Relaxed structures from a DFT study of PO adsorbed on Mo(321)

They can include metastable forms and reference structures, such as a clean host or a free molecule. Learned potentials proposed many of the starting structures, and made any amorphous part.

A slab (Mo66OP), relaxed in rev-vdW-DF2 with the first 30 atoms held:
68
Lattice="9.9571 0 0 -1.9914 11.1768 0 0 0 22.5" pbc="T T F"
Mo 0 0 6
Mo 7.966 1.863 6
Mo 5.974 3.726 6
Mo 3.983 5.588 6
Mo 1.991 7.451 6
Mo 0 9.314 6
Mo 2.987 0.532 6.841
Mo 0.996 2.395 6.841
Mo 8.961 4.258 6.841
Mo 6.97 6.121 6.841
Mo 4.978 7.983 6.841
Mo 2.987 9.846 6.841
Mo 5.974 1.065 7.683
Mo 3.983 2.927 7.683
Mo 1.991 4.79 7.683
Mo 0 6.653 7.683
Mo 7.966 8.516 7.683
Mo 5.974 10.379 7.683
Mo 8.961 1.597 8.525
Mo 6.97 3.46 8.525
Mo 4.978 5.322 8.525
Mo 2.987 7.185 8.525
Mo 0.996 9.048 8.525
Mo -0.996 10.911 8.525
Mo 3.983 0.266 9.366
Mo 1.991 2.129 9.366
Mo 0 3.992 9.366
Mo 7.966 5.854 9.366
Mo 5.974 7.717 9.366
Mo 3.983 9.58 9.366
Mo 6.992 0.786 10.22
Mo 4.975 2.66 10.154
Mo 2.999 4.524 10.211
Mo 1.011 6.384 10.215
Mo -0.978 8.245 10.222
Mo 6.991 10.108 10.231
Mo 0.035 1.309 11.077
Mo 8.02 3.173 11.05
Mo 6.015 5.032 11.068
Mo 4.02 6.896 11.069
Mo 2.027 8.758 11.078
Mo 0.042 10.623 11.076
Mo 2.998 1.858 11.873
Mo 1.036 3.717 11.909
Mo -0.962 5.57 11.916
Mo 7.006 7.414 11.922
Mo 5.02 9.278 11.908
Mo 3.012 11.149 11.913
Mo 5.934 2.409 12.618
Mo 7.985 0.516 12.839
Mo 3.974 4.234 12.753
Mo 1.996 6.114 12.778
Mo 0.023 7.976 12.766
Mo 7.986 9.834 12.793
Mo 1.041 1.08 13.482
Mo 8.974 2.953 13.519
Mo 4.938 6.665 13.489
Mo 2.961 8.526 13.497
Mo 1.006 10.432 13.497
Mo 6.916 4.778 13.553
Mo 2.039 3.411 14.236
Mo -0.027 5.331 14.228
Mo 7.94 7.139 14.227
Mo 5.928 9.013 14.245
Mo 4.011 1.631 14.321
Mo 4.018 10.883 14.264
P 6.959 2.234 14.759
O 5.713 1.341 15.623

A slab (Mo66OP), relaxed in rev-vdW-DF2 with the first 30 atoms held:
68
Lattice="9.9571 0 0 -1.9914 11.1768 0 0 0 22.5" pbc="T T F"
Mo 0 0 6
Mo 7.966 1.863 6
Mo 5.974 3.726 6
Mo 3.983 5.588 6
Mo 1.991 7.451 6
Mo 0 9.314 6
Mo 2.987 0.532 6.841
Mo 0.996 2.395 6.841
Mo 8.961 4.258 6.841
Mo 6.97 6.121 6.841
Mo 4.978 7.983 6.841
Mo 2.987 9.846 6.841
Mo 5.974 1.065 7.683
Mo 3.983 2.927 7.683
Mo 1.991 4.79 7.683
Mo 0 6.653 7.683
Mo 7.966 8.516 7.683
Mo 5.974 10.379 7.683
Mo 8.961 1.597 8.525
Mo 6.97 3.46 8.525
Mo 4.978 5.322 8.525
Mo 2.987 7.185 8.525
Mo 0.996 9.048 8.525
Mo -0.996 10.911 8.525
Mo 3.983 0.266 9.366
Mo 1.991 2.129 9.366
Mo 0 3.992 9.366
Mo 7.966 5.854 9.366
Mo 5.974 7.717 9.366
Mo 3.983 9.58 9.366
Mo 6.983 0.792 10.21
Mo 4.994 2.657 10.215
Mo 3.004 4.517 10.224
Mo 1.02 6.373 10.223
Mo -0.97 8.235 10.207
Mo 6.985 10.101 10.18
Mo 0.045 1.299 11.081
Mo 8.007 3.18 11.059
Mo 6.011 5.032 11.072
Mo 4.03 6.893 11.082
Mo 2.041 8.763 11.078
Mo 0.045 10.625 11.069
Mo 3.026 1.823 11.926
Mo 1.034 3.675 11.92
Mo -0.958 5.557 11.913
Mo 7.005 7.428 11.914
Mo 5.029 9.3 11.907
Mo 3.04 11.165 11.889
Mo 7.948 0.556 12.692
Mo 7.982 9.845 12.678
Mo 5.981 2.416 12.779
Mo 3.995 4.249 12.776
Mo 2.02 6.101 12.785
Mo 0.043 7.971 12.779
Mo 8.909 2.94 13.493
Mo 6.92 4.771 13.494
Mo 4.989 6.692 13.506
Mo 3.027 8.514 13.501
Mo 1.004 10.369 13.543
Mo 0.884 1.058 13.587
Mo 3.973 1.569 14.228
Mo 1.96 3.409 14.224
Mo -0.024 5.286 14.234
Mo 6.006 9.192 14.243
Mo 3.989 10.912 14.207
Mo 8.038 7.16 14.253
O 7.975 10.415 14.744
P -0.683 9.222 14.974
